Relaxed surfaces of Tc4N (P2/m)

Miller indices refer to the conventional cell with roughly a = 4.8 Å, b = 2.8 Å, c = 4.7 Å, beta = 90.5°. A slab's termination, or an adsorbate's site, needn't be the most stable one. Unless it was free, the lattice is the bulk crystal's, which may come from another functional.

A (100) slab (6 N and 24 Tc atoms), relaxed in r2SCAN:
30
Lattice="5.293 0 0 2.4025 4.7164 0 0 0 29.5257" pbc="T T F"
N 7.479 4.584 7.416
Tc 3.464 0.496 8.274
Tc 2.015 2.861 8.274
Tc 0.845 0.518 8.951
Tc 4.738 2.904 9.035
Tc 2.801 1.716 10.494
Tc 6.62 4.057 10.452
Tc 5.467 1.729 11.243
Tc 4.022 4.087 11.243
N 7.543 4.623 12.23
N 3.723 2.282 12.274
Tc 3.34 0.436 13.209
Tc 1.904 2.778 13.209
Tc 0.73 0.447 14.065
Tc 4.575 2.804 14.076
Tc 6.477 3.97 15.449
Tc 2.626 1.61 15.461
Tc 5.31 1.621 16.317
Tc 3.854 3.995 16.317
N 3.509 2.15 17.295
N 7.328 4.491 17.252
Tc 3.182 0.328 18.282
Tc 1.736 2.686 18.282
Tc 0.555 0.34 19.032
Tc 4.431 2.716 19.073
Tc 6.314 3.87 20.491
Tc 2.511 1.539 20.575
Tc 5.185 1.56 21.252
Tc 3.744 3.912 21.252
N 3.573 2.19 22.109

A (100) slab (3 N and 12 Tc atoms), relaxed in r2SCAN with the first 5 atoms held:
15
Lattice="2.7659 0 0 0 4.5129 0 0 0 28.5507" pbc="T T F"
N 0 4.321 12.249
Tc 1.383 3.072 13.224
Tc 0 0.851 14.059
Tc 0 3.085 15.467
Tc 1.383 0.864 16.302
N 0 4.291 7.419
Tc 1.383 3.197 8.212
Tc 0 0.962 8.96
Tc 0 3.242 10.469
Tc 1.383 1.021 11.226
N 0 4.127 17.302
Tc 1.383 2.891 18.249
Tc 0 0.677 19.069
Tc 0 2.893 20.503
Tc 1.383 0.685 21.214

A (101) slab (5 N and 20 Tc atoms), relaxed in r2SCAN:
25
Lattice="2.7659 0 0 0 6.8866 0 0 0 30.214" pbc="T T F"
Tc 0 6.322 7.434
Tc 1.383 1.544 8.295
N 0 3.11 8.511
Tc 1.383 4.629 8.768
Tc 0 6.801 9.836
Tc 0 2.485 10.516
Tc 1.383 4.579 11.571
N 0 6.164 11.805
Tc 1.383 0.849 12.076
Tc 0 2.97 13.115
Tc 0 5.559 13.814
Tc 1.383 0.796 14.86
N 0 2.364 15.107
Tc 1.383 3.931 15.354
Tc 0 6.054 16.4
Tc 0 1.757 17.099
Tc 1.383 3.878 18.138
N 0 5.45 18.409
Tc 1.383 0.148 18.643
Tc 0 2.242 19.698
Tc 0 4.813 20.378
Tc 1.383 0.098 21.446
N 0 1.617 21.703
Tc 1.383 3.183 21.919
Tc 0 5.292 22.78
